Relaxed point defects in SrZr2CN2 (P-3m1)

Each is one defect in a periodic cell, named by the atoms that it adds and removes. Nearby atoms may have rearranged, and its site needn't be the most stable one. Unless it was free, the lattice is the bulk crystal's, which may come from another functional.

Cu in place of one Sr atom (C21CuN42Sr20Zr42), relaxed in r2SCAN:
126
Lattice="-8.3889 -2.906 0 6.7111 -5.812 0 -15.1 2.906 25.943" pbc="T T T"
Sr 3.347 -5.817 0
Sr -5.025 -2.911 0
Sr -1.678 -2.897 0
Sr 1.678 -2.906 0.012
N -1.678 -6.781 1.742
N 1.677 -6.789 1.771
N -6.693 -3.884 1.777
N -3.348 -3.871 1.771
N -0.001 -3.854 1.777
N 3.338 -3.886 1.777
N -1.685 -0.964 1.771
Zr -3.383 -7.769 2.93
Zr -1.681 -4.81 2.93
Zr -6.68 -1.951 2.93
Zr -5.03 -4.85 2.988
Zr 1.67 -4.843 2.988
Zr -3.356 -1.937 2.991
Zr 0.004 -1.931 2.988
N -3.349 -5.813 4.132
N -0.004 -5.817 4.132
N -8.391 -2.9 4.132
N -6.711 -5.812 4.176
N -5.029 -2.914 4.155
N -1.674 -2.898 4.155
N -3.364 0 4.155
Cu -1.678 -6.781 4.83
Sr -4.935 -6.779 5.937
Sr -3.28 -3.955 5.942
Sr -0.048 -3.961 5.937
Sr -10.035 -3.769 5.942
Sr -6.762 -3.79 5.937
Sr -5.141 -0.994 5.942
N -8.389 -4.834 7.718
N -5.026 -4.848 7.718
N 1.67 -4.848 7.718
N -3.356 -1.937 7.722
N -1.677 -4.791 7.819
N -10.113 -1.963 7.819
N -6.666 -1.964 7.819
Zr -6.711 -5.812 8.871
Zr -3.332 -5.827 8.867
Zr -11.749 -2.906 8.883
Zr -8.388 -2.879 8.867
Zr -5.031 -2.91 8.883
Zr -1.676 -2.902 8.883
Zr -6.735 -0.013 8.867
C -8.38 -6.773 10.289
C -10.068 -3.871 10.304
C -6.709 -3.886 10.289
C -3.352 -3.875 10.304
C -11.756 -0.965 10.289
C -8.389 -0.969 10.273
C -5.036 -0.972 10.304
Zr -8.388 -4.839 11.608
Zr -5.03 -4.846 11.608
Zr -1.678 -4.841 11.622
Zr -13.426 -1.939 11.608
Zr -10.069 -1.939 11.622
Zr -6.709 -1.938 11.622
Zr -3.356 -1.937 11.615
C -10.065 -5.816 12.994
C -6.711 -5.812 13.001
C -11.742 -2.903 12.994
C -8.388 -2.903 12.987
C -5.037 -2.906 12.994
C -10.065 -0.002 12.987
C -6.714 -0.001 12.987
Zr -13.421 -3.875 14.341
Zr -10.068 -3.875 14.341
Zr -6.709 -3.877 14.337
Zr -3.356 -3.874 14.341
Zr -15.099 -0.966 14.337
Zr -11.747 -0.969 14.337
Zr -8.389 -0.969 14.34
C -11.744 -4.843 15.69
C -8.39 -4.842 15.696
C -5.031 -4.843 15.696
C -13.423 -1.939 15.696
C -10.065 -1.937 15.697
C -6.712 -1.936 15.697
C -8.39 0.967 15.697
Zr -10.065 -5.812 17.073
Zr -15.1 -2.907 17.069
Zr -11.745 -2.904 17.073
Zr -8.389 -2.905 17.069
Zr -5.034 -2.907 17.073
Zr -13.422 0 17.072
Zr -10.066 0 17.069
N -13.421 -3.876 18.248
N -10.069 -3.875 18.248
N -6.71 -3.875 18.245
N -18.455 -0.966 18.248
N -15.1 -0.967 18.245
N -11.746 -0.969 18.245
N -8.389 -0.969 18.25
Sr -15.101 -4.843 20.023
Sr -11.744 -4.843 20.022
Sr -16.777 -1.938 20.023
Sr -13.423 -1.938 20.024
Sr -10.066 -1.937 20.023
Sr -15.1 0.97 20.024
Sr -11.743 0.968 20.024
N -13.423 -5.812 21.791
N -15.1 -2.907 21.791
N -11.744 -2.906 21.791
N -8.39 -2.905 21.791
N -16.777 0 21.791
N -13.422 0 21.79
N -10.066 0 21.791
Zr -16.778 -3.875 22.981
Zr -13.423 -3.876 22.98
Zr -10.067 -3.873 22.98
Zr -18.454 -0.969 22.98
Zr -15.1 -0.967 22.982
Zr -11.746 -0.97 22.982
Zr -13.42 1.936 22.982
N -15.098 -4.843 24.17
N -20.135 -1.937 24.168
N -16.779 -1.936 24.17
N -13.421 -1.936 24.168
N -10.067 -1.939 24.17
N -18.455 0.969 24.167
N -15.099 0.967 24.168
Sr -18.461 -2.908 25.94
Sr -15.099 -2.9 25.94
Sr -15.096 2.902 25.94

Cu in place of one Zr atom (C21CuN42Sr21Zr41), relaxed in r2SCAN:
126
Lattice="-8.3889 -2.906 0 6.7111 -5.812 0 -15.1 2.906 25.943" pbc="T T T"
Sr -3.359 -5.812 0.005
Sr -0.002 -5.815 -0.003
Sr 3.359 -5.812 -0.003
Sr -8.389 -2.906 0.009
Sr -5.032 -2.903 0.005
Sr -1.676 -2.909 0.005
Sr 1.677 -2.903 -0.003
N -1.679 -6.776 1.767
N 1.679 -6.777 1.763
N -6.706 -3.875 1.767
N -3.356 -3.875 1.765
N 0.002 -3.877 1.763
N 3.352 -3.875 1.763
N -1.681 -0.972 1.767
Zr 1.678 -4.843 2.93
Zr -3.36 -7.751 2.975
Zr -1.686 -4.863 2.962
Zr -5.046 -4.826 2.962
Zr -6.71 -1.933 2.975
Zr -3.334 -1.935 2.962
Zr 0.003 -1.941 2.975
N -6.731 -5.802 4.131
N 0.001 -5.834 4.131
N -8.389 -2.906 4.15
N -3.337 0.012 4.131
N -3.35 -5.808 4.155
N -5.032 -2.913 4.155
N -1.685 -2.903 4.155
Sr -5.092 -6.731 5.887
Sr -3.356 -3.875 5.908
Sr -0.014 -3.95 5.887
Sr -4.961 -0.943 5.887
Sr -1.682 -6.838 5.986
Sr -6.758 -3.842 5.986
Sr -1.626 -0.944 5.986
N -8.392 -5.106 7.602
N -10.292 -1.803 7.602
N -6.482 -1.809 7.602
N -1.703 -4.905 7.724
N -5.074 -4.79 7.724
N 1.678 -4.843 7.746
N -3.289 -1.928 7.724
Zr -6.786 -5.793 8.825
Zr -3.359 -5.848 8.831
Zr -11.691 -2.85 8.825
Zr -5.063 -2.885 8.831
Zr -1.645 -2.891 8.831
Zr -6.69 -0.074 8.825
Cu -8.389 -2.906 9.536
C -8.381 -6.755 10.285
C -10.089 -3.895 10.319
C -6.682 -3.884 10.319
C -3.356 -3.875 10.285
C -11.727 -0.988 10.285
C -5.059 -0.974 10.285
C -8.395 -0.939 10.319
Zr -8.385 -4.849 11.595
Zr -5.035 -4.838 11.574
Zr -1.681 -4.848 11.574
Zr -13.422 -1.937 11.581
Zr -10.074 -1.938 11.595
Zr -6.708 -1.931 11.595
Zr -3.35 -1.938 11.574
C -10.068 -5.818 12.985
C -6.713 -5.817 12.985
C -11.748 -2.902 12.985
C -8.389 -2.906 12.993
C -5.028 -2.904 12.985
C -10.072 0.004 12.985
C -6.706 0.001 12.985
Zr -13.421 -3.873 14.319
Zr -10.067 -3.873 14.324
Zr -6.712 -3.875 14.324
Zr -3.356 -3.875 14.319
Zr -15.1 -0.971 14.319
Zr -11.746 -0.968 14.319
Zr -8.388 -0.969 14.324
C -11.743 -4.843 15.682
C -8.388 -4.842 15.683
C -5.035 -4.842 15.682
C -13.422 -1.937 15.685
C -10.067 -1.939 15.683
C -6.712 -1.937 15.683
C -8.389 0.967 15.682
Zr -10.066 -5.812 17.061
Zr -15.099 -2.906 17.06
Zr -11.745 -2.905 17.06
Zr -8.389 -2.906 17.062
Zr -5.034 -2.906 17.061
Zr -13.422 -0.001 17.06
Zr -10.066 0 17.061
N -13.423 -3.875 18.233
N -10.066 -3.875 18.233
N -6.711 -3.874 18.233
N -18.455 -0.969 18.232
N -15.1 -0.968 18.233
N -11.743 -0.969 18.233
N -8.39 -0.969 18.233
Sr -15.1 -4.843 20.02
Sr -11.744 -4.843 20.02
Sr -16.778 -1.937 20.02
Sr -13.422 -1.937 20.021
Sr -10.067 -1.938 20.02
Sr -15.099 0.969 20.02
Sr -11.744 0.969 20.02
N -13.422 -5.812 21.78
N -15.1 -2.906 21.78
N -11.745 -2.906 21.78
N -8.389 -2.906 21.78
N -16.777 0 21.78
N -13.422 0 21.78
N -10.067 0 21.78
Zr -16.779 -3.875 22.978
Zr -13.422 -3.875 22.977
Zr -10.065 -3.875 22.978
Zr -18.455 -0.969 22.979
Zr -15.1 -0.969 22.977
Zr -11.745 -0.968 22.977
Zr -13.422 1.939 22.978
N -15.1 -4.844 24.159
N -20.133 -1.937 24.159
N -16.778 -1.938 24.159
N -13.422 -1.937 24.159
N -10.066 -1.937 24.159
N -18.455 0.968 24.159
N -15.1 0.969 24.159

Cu in place of one C atom (C20CuN42Sr21Zr42), relaxed in r2SCAN:
126
Lattice="-8.3889 -2.906 0 6.7111 -5.812 0 -15.1 2.906 25.943" pbc="T T T"
N -1.678 -6.781 1.774
N 1.679 -6.78 1.771
N -6.712 -3.875 1.769
N -3.357 -3.874 1.771
N 0.001 -3.876 1.769
N 3.356 -3.873 1.769
N -1.677 -0.97 1.771
Zr -3.354 -7.747 2.942
Zr -5.029 -4.846 2.933
Zr -1.677 -4.846 2.942
Zr 1.673 -4.846 2.933
Zr -6.714 -1.937 2.942
Zr -3.356 -1.937 2.93
Zr 0 -1.932 2.933
N -6.711 -5.812 4.15
N -3.361 -5.813 4.145
N 0.001 -5.807 4.145
N -8.385 -2.91 4.145
N -5.033 -2.904 4.144
N -1.679 -2.907 4.144
N -3.354 -0.001 4.144
Sr -5.046 -6.799 5.863
Sr -1.678 -6.781 5.915
Sr -6.689 -3.876 5.863
Sr -3.353 -3.857 5.881
Sr -0.01 -3.855 5.863
Sr -5.019 -0.98 5.881
Sr -1.694 -0.975 5.881
N -5.032 -4.865 7.673
N -1.685 -4.858 7.694
N -8.371 -4.831 7.673
N 1.658 -4.834 7.673
N -10.05 -1.936 7.694
N -6.72 -1.924 7.694
N -3.356 -1.937 7.678
Zr -3.498 -5.737 8.756
Zr -8.382 -3.066 8.756
Zr -6.575 0.086 8.756
Zr -6.711 -5.812 8.914
Zr -1.723 -2.958 8.904
Zr -11.677 -2.919 8.904
Zr -5.056 -2.841 8.904
C -8.386 -6.792 10.24
C -10.078 -3.858 10.245
C -6.722 -3.871 10.24
C -3.336 -3.873 10.245
C -11.736 -0.961 10.24
C -5.042 -0.987 10.245
Cu -8.389 -0.969 10.303
Zr -5.008 -4.888 11.631
Zr -8.363 -4.798 11.631
Zr -13.474 -1.937 11.631
Zr -3.356 -1.937 11.635
Zr -1.68 -4.68 11.736
Zr -10.207 -2.021 11.736
Zr -6.569 -2.017 11.736
C -10.072 -5.814 12.987
C -6.711 -5.812 12.988
C -11.739 -2.91 12.987
C -8.393 -2.904 12.969
C -5.032 -2.9 12.987
C -10.063 0.003 12.969
C -6.711 -0.005 12.969
Zr -8.389 -0.969 14.332
Zr -13.425 -3.877 14.387
Zr -10.067 -3.871 14.387
Zr -6.707 -3.897 14.372
Zr -3.352 -3.876 14.387
Zr -15.083 -0.954 14.372
Zr -11.766 -0.961 14.372
C -11.744 -4.843 15.699
C -8.39 -4.84 15.699
C -5.03 -4.844 15.699
C -13.424 -1.94 15.699
C -10.066 -1.944 15.715
C -6.706 -1.933 15.715
C -8.395 0.971 15.715
Zr -10.065 -5.819 17.086
Zr -15.105 -2.913 17.068
Zr -11.739 -2.902 17.086
Zr -8.393 -2.898 17.068
Zr -5.04 -2.904 17.086
Zr -13.422 0 17.093
Zr -10.058 -0.001 17.068
N -13.42 -3.878 18.267
N -10.071 -3.875 18.267
N -6.706 -3.882 18.26
N -18.453 -0.965 18.267
N -15.096 -0.96 18.26
N -11.754 -0.97 18.26
N -8.389 -0.969 18.263
Sr -15.101 -4.844 20.012
Sr -11.744 -4.843 20.013
Sr -16.777 -1.938 20.012
Sr -13.425 -1.94 20.014
Sr -10.067 -1.936 20.012
Sr -15.101 0.973 20.014
Sr -11.74 0.967 20.014
N -13.423 -5.813 21.801
N -15.1 -2.906 21.8
N -11.745 -2.905 21.801
N -8.389 -2.906 21.8
N -16.776 0 21.801
N -13.422 0 21.801
N -10.066 0 21.8
Zr -16.778 -3.875 22.97
Zr -13.422 -3.874 22.97
Zr -10.066 -3.875 22.97
Zr -18.456 -0.969 22.97
Zr -15.101 -0.968 22.97
Zr -11.745 -0.97 22.97
Zr -13.421 1.937 22.97
N -15.1 -4.843 24.176
N -20.133 -1.937 24.176
N -16.778 -1.938 24.176
N -13.422 -1.938 24.176
N -10.066 -1.937 24.176
N -18.455 0.969 24.176
N -15.101 0.969 24.176
Sr -18.455 -2.906 25.915
Sr -15.101 -2.906 25.915
Sr -11.743 -2.905 25.914
Sr -8.389 -2.905 25.915
Sr -20.135 0.001 25.914
Sr -16.777 -0.002 25.914
Sr -13.422 0 25.915

Cu in place of one N atom (C21CuN41Sr21Zr42), relaxed in r2SCAN:
126
Lattice="-8.3889 -2.906 0 6.7111 -5.812 0 -15.1 2.906 25.943" pbc="T T T"
N 1.673 -6.757 1.717
N 0.025 -3.878 1.717
N 3.342 -3.89 1.717
N -1.683 -6.789 1.792
N -6.712 -3.862 1.793
N -3.353 -3.873 1.775
N -1.665 -0.969 1.792
Zr -3.558 -7.642 2.826
Zr 0.011 -2.167 2.827
Zr -6.515 -1.813 2.826
Zr -1.752 -4.941 2.975
Zr 1.679 -4.843 2.988
Zr -5.08 -4.728 2.975
Zr -3.231 -1.952 2.975
N -6.741 -5.829 4.101
N -3.362 -5.814 4.119
N 0.034 -5.83 4.101
N -5.029 -2.895 4.119
N -1.669 -2.91 4.119
N -3.354 0.038 4.101
Cu -8.387 -2.904 4.278
Sr -5.009 -6.805 5.977
Sr -3.354 -3.874 5.999
Sr 0.013 -3.841 5.977
Sr -5.065 -0.974 5.977
Sr -1.673 -6.675 6.124
Sr -6.621 -3.929 6.124
Sr -1.768 -1.017 6.124
N -5.012 -4.856 7.71
N -8.387 -4.844 7.702
N -1.674 -4.819 7.71
N 1.68 -4.842 7.689
N -10.065 -1.935 7.702
N -6.707 -1.936 7.702
N -3.375 -1.946 7.71
Zr -6.708 -5.824 8.942
Zr -3.362 -5.809 8.949
Zr -11.754 -2.899 8.943
Zr -8.387 -2.905 8.936
Zr -5.025 -2.899 8.949
Zr -1.674 -2.913 8.949
Zr -6.698 0.009 8.942
C -8.385 -6.78 10.267
C -10.066 -3.872 10.271
C -6.71 -3.875 10.271
C -3.353 -3.874 10.272
C -11.744 -0.969 10.267
C -8.385 -0.967 10.271
C -5.032 -0.966 10.267
Zr -8.387 -4.841 11.644
Zr -5.034 -4.841 11.648
Zr -1.676 -4.845 11.648
Zr -13.42 -1.936 11.649
Zr -10.063 -1.937 11.644
Zr -6.71 -1.937 11.644
Zr -3.351 -1.935 11.648
C -10.064 -5.811 12.987
C -6.709 -5.811 12.986
C -11.743 -2.905 12.986
C -8.387 -2.905 12.987
C -5.031 -2.905 12.987
C -10.064 0.001 12.987
C -6.709 0.001 12.986
Zr -13.42 -3.874 14.34
Zr -10.064 -3.873 14.34
Zr -6.709 -3.873 14.34
Zr -3.353 -3.874 14.34
Zr -15.098 -0.967 14.34
Zr -11.742 -0.967 14.34
Zr -8.387 -0.968 14.34
C -11.742 -4.842 15.7
C -8.387 -4.842 15.7
C -5.031 -4.842 15.7
C -13.42 -1.936 15.701
C -10.065 -1.936 15.7
C -6.709 -1.936 15.7
C -8.387 0.97 15.7
Zr -15.098 -2.905 17.05
Zr -11.742 -2.905 17.05
Zr -13.42 0.001 17.049
Zr -10.064 -5.811 17.05
Zr -8.387 -2.905 17.05
Zr -5.031 -2.905 17.05
Zr -10.065 0.001 17.05
N -13.42 -3.874 18.257
N -10.064 -3.873 18.257
N -6.709 -3.873 18.257
N -18.453 -0.968 18.257
N -15.098 -0.967 18.257
N -11.742 -0.968 18.257
N -8.387 -0.968 18.257
Sr -15.099 -4.842 19.968
Sr -11.741 -4.841 19.967
Sr -16.775 -1.938 19.967
Sr -13.42 -1.936 19.966
Sr -10.064 -1.937 19.968
Sr -15.098 0.971 19.968
Sr -11.744 0.97 19.967
N -13.421 -5.81 21.793
N -15.097 -2.906 21.794
N -11.742 -2.903 21.794
N -8.387 -2.905 21.799
N -16.774 0.001 21.793
N -13.422 0 21.794
N -10.066 0 21.793
Zr -16.777 -3.878 22.943
Zr -13.424 -3.875 22.929
Zr -10.06 -3.872 22.942
Zr -18.454 -0.968 22.925
Zr -15.097 -0.964 22.929
Zr -11.74 -0.97 22.929
Zr -13.424 1.942 22.943
N -15.097 -4.842 24.173
N -20.13 -1.933 24.165
N -16.78 -1.937 24.165
N -13.42 -1.936 24.168
N -10.065 -1.936 24.172
N -18.451 0.966 24.165
N -15.098 0.969 24.172
Sr -15.107 -2.888 25.845
Sr -11.753 -2.921 25.845
Sr -13.402 0 25.845
Sr -18.455 -2.888 25.857
Sr -8.387 -2.905 25.924
Sr -20.115 -0.006 25.857
Sr -16.79 -0.009 25.857
